Relaxed surfaces of Sc2Ge2O7 (C2/m)

Miller indices refer to the conventional cell with roughly a = 6.6 Å, b = 8.7 Å, c = 4.9 Å, beta = 102.3°. A slab's termination, or an adsorbate's site, needn't be the most stable one. Unless it was free, the lattice is the bulk crystal's, which may come from another functional.

A (110) slab with H added as an adsorbate (4 Ge, 1 H, 14 O and 4 Sc atoms, net moment 1 μB), relaxed in RPBE with the first 15 atoms held:
23
Lattice="5.0184 0 0 0.7554 5.5059 0 0 0 24.4792" pbc="T T F"
O 2.313 2.039 6.161
O 4.934 4.949 6.46
Sc 0.84 3.193 6.96
Ge 3.315 0.871 7.061
O 4.523 1.953 7.935
O 2.124 0.358 8.303
O 1.471 3.432 8.859
Ge 2.468 4.731 9.583
Sc 5.036 2.211 10.005
O 3.898 4.03 10.375
O 0.696 0.27 10.619
O 3.567 1.399 11.36
O 1.12 3.145 11.604
Sc 5.001 4.964 11.974
Ge 2.551 2.444 12.397
O 3.519 3.792 13.09
O 2.173 1.4 13.799
O 5.555 5.324 13.975
Sc 4.253 4.08 14.946
Ge 0.879 0.962 15.018
O 5.103 2.484 15.555
O 3.139 5.045 16.303
H 2.66 4.773 17.099

A (110) slab (4 Ge, 14 O and 4 Sc atoms), relaxed in RPBE with the first 15 atoms held:
22
Lattice="5.0184 0 0 0.7554 5.5059 0 0 0 24.4792" pbc="T T F"
O 2.313 2.039 6.161
O 4.934 4.949 6.46
Sc 0.84 3.193 6.96
Ge 3.315 0.871 7.061
O 4.523 1.953 7.935
O 2.124 0.358 8.303
O 1.471 3.432 8.859
Ge 2.468 4.731 9.583
Sc 5.036 2.211 10.005
O 3.898 4.03 10.375
O 0.696 0.27 10.619
O 3.567 1.399 11.36
O 1.12 3.145 11.604
Sc 5.001 4.964 11.974
Ge 2.551 2.444 12.397
O 3.552 3.74 13.121
O 2.14 1.312 13.678
O 5.511 5.228 14.042
Ge 0.949 0.798 14.92
Sc 4.181 3.983 15.02
O 5.105 2.23 15.518
O 2.701 5.135 15.823
